Relaxed surfaces of LaMnGe (P4/nmm)

Miller indices refer to the conventional cell with roughly a = 4.3 Å, c = 7.6 Å. A slab's termination, or an adsorbate's site, needn't be the most stable one. Unless it was free, the lattice is the bulk crystal's, which may come from another functional.

A (001) slab (4 Ge, 4 La and 4 Mn atoms), relaxed in r2SCAN:
12
Lattice="4.2542 0 0 0 4.2542 0 0 0 28.3159" pbc="T T F"
La 1.064 1.064 7.916
Ge 3.191 3.191 8.816
Mn 3.191 1.064 10.351
Mn 1.064 3.191 10.351
Ge 1.064 1.064 11.885
La 3.191 3.191 12.874
La 1.064 1.064 15.442
Ge 3.191 3.191 16.431
Mn 3.191 1.064 17.965
Mn 1.064 3.191 17.965
Ge 1.064 1.064 19.5
La 3.191 3.191 20.4

A (001) slab with H added as an adsorbate (8 Ge, 1 H, 8 La and 8 Mn atoms, net moment 0.1 μB), relaxed in r2SCAN with the first 12 atoms held:
25
Lattice="4.2542 4.2542 0 -4.2542 4.2542 0 0 0 28.3159" pbc="T T F"
La 1.064 1.064 6.666
La 1.064 5.318 6.666
Ge -1.064 3.191 7.566
Ge 3.191 3.191 7.566
Mn -1.064 1.064 9.101
Mn -3.191 3.191 9.101
Mn 1.064 3.191 9.101
Mn -1.064 5.318 9.101
Ge 1.064 1.064 10.635
Ge 1.064 5.318 10.635
La -1.064 3.191 11.624
La 3.191 3.191 11.624
La -3.186 5.318 14.177
La 1.059 5.318 14.177
Ge -1.063 3.18 15.164
Ge 3.191 3.201 15.164
Mn -1.063 1.063 16.717
Mn -3.19 3.191 16.707
Mn 1.064 3.19 16.707
Mn -1.063 5.318 16.69
Ge -3.128 5.318 18.228
Ge 1.001 5.318 18.228
La -1.063 3.016 19.265
La 3.191 3.365 19.265
H -1.063 1.064 20.599

A (001) slab with N added as an adsorbate (8 Ge, 8 La, 8 Mn and 1 N atoms, net moment 0.9 μB), relaxed in r2SCAN with the first 12 atoms held:
25
Lattice="4.2542 4.2542 0 -4.2542 4.2542 0 0 0 28.3159" pbc="T T F"
La 1.064 1.064 6.666
La 1.064 5.318 6.666
Ge -1.064 3.191 7.566
Ge 3.191 3.191 7.566
Mn -1.064 1.064 9.101
Mn -3.191 3.191 9.101
Mn 1.064 3.191 9.101
Mn -1.064 5.318 9.101
Ge 1.064 1.064 10.635
Ge 1.064 5.318 10.635
La -1.064 3.191 11.624
La 3.191 3.191 11.624
La -3.184 5.318 14.167
La 1.069 5.318 14.168
Ge -1.062 3.213 15.178
Ge -1.062 7.423 15.178
Mn 3.189 5.318 16.625
Mn 1.07 3.214 16.743
Mn 1.07 7.422 16.743
Mn -0.984 5.318 16.756
Ge -3.138 5.318 18.129
Ge 1.126 5.318 18.289
La -0.87 2.979 19.378
La 3.384 3.402 19.378
N 0.217 1.064 19.91

A (001) slab (8 Ge, 8 La and 8 Mn atoms, net moment 0.1 μB), relaxed in r2SCAN with the first 12 atoms held:
24
Lattice="4.2542 4.2542 0 -4.2542 4.2542 0 0 0 28.3159" pbc="T T F"
La 1.064 1.064 6.666
La 1.064 5.318 6.666
Ge -1.064 3.191 7.566
Ge 3.191 3.191 7.566
Mn -1.064 1.064 9.101
Mn -3.191 3.191 9.101
Mn 1.064 3.191 9.101
Mn -1.064 5.318 9.101
Ge 1.064 1.064 10.635
Ge 1.064 5.318 10.635
La -1.064 3.191 11.624
La 3.191 3.191 11.624
La -3.176 5.318 14.198
La 1.078 5.318 14.198
Ge -1.048 3.191 15.187
Ge -1.048 7.445 15.187
Mn -1.045 1.064 16.72
Mn -3.175 3.191 16.728
Mn 1.079 3.191 16.728
Mn -1.046 5.318 16.718
Ge -3.173 5.318 18.263
Ge 1.079 5.318 18.262
La -1.047 3.19 19.165
La -1.047 7.445 19.165
